Relaxed crystal structures

YMn2AlGe (I4mm), relaxed in r2SCAN:
{"group": "I4mm", "cell": {"a": 4.094, "c": 10.986}, "sites": [["Y", "2a", 0, 0, 0], ["Mn", "4b", 0, 0.5, 0.2527], ["Ge", "2a", 0, 0, 0.3883], ["Al", "2a", 0, 0, 0.6138]]}

YMn3AlGe (P-6m2), relaxed in r2SCAN:
{"group": "P-6m2", "cell": {"a": 5.513, "c": 4.038}, "sites": [["Y", "1a", 0, 0, 0], ["Al", "1c", "1/3", "2/3", 0], ["Ge", "1e", "2/3", "1/3", 0], ["Mn", "3k", 0.5013, 0.4987, 0.5]]}

Mn3CoAlGe (P4mm), relaxed in r2SCAN:
{"group": "P4mm", "cell": {"a": 3.104, "c": 8.586}, "sites": [["Co", "1b", 0.5, 0.5, 0], ["Mn", "1a", 0, 0, 0.1561], ["Al", "1b", 0.5, 0.5, 0.3243], ["Mn", "1a", 0, 0, 0.5011], ["Ge", "1b", 0.5, 0.5, 0.6743], ["Mn", "1a", 0, 0, 0.8435]]}

ReMn3Al2Ge2 (P-4m2), relaxed in r2SCAN:
{"group": "P-4m2", "cell": {"a": 3.879, "c": 7.425}, "sites": [["Re", "1a", 0, 0, 0], ["Mn", "1b", 0.5, 0.5, 0], ["Mn", "1c", 0.5, 0.5, 0.5], ["Mn", "1d", 0, 0, 0.5], ["Al", "2g", 0, 0.5, 0.2513], ["Ge", "2g", 0, 0.5, 0.7453]]}

TiMn3Al2Ge2 (P-4m2), relaxed in r2SCAN:
{"group": "P-4m2", "cell": {"a": 3.852, "c": 7.796}, "sites": [["Ti", "1a", 0, 0, 0], ["Mn", "1b", 0.5, 0.5, 0], ["Mn", "1c", 0.5, 0.5, 0.5], ["Mn", "1d", 0, 0, 0.5], ["Al", "2g", 0, 0.5, 0.2583], ["Ge", "2g", 0, 0.5, 0.746]]}

MoMn3Al2Ge2 (P-4m2), relaxed in r2SCAN:
{"group": "P-4m2", "cell": {"a": 3.857, "c": 7.625}, "sites": [["Mo", "1a", 0, 0, 0], ["Mn", "1b", 0.5, 0.5, 0], ["Mn", "1c", 0.5, 0.5, 0.5], ["Mn", "1d", 0, 0, 0.5], ["Al", "2g", 0, 0.5, 0.2578], ["Ge", "2g", 0, 0.5, 0.742]]}
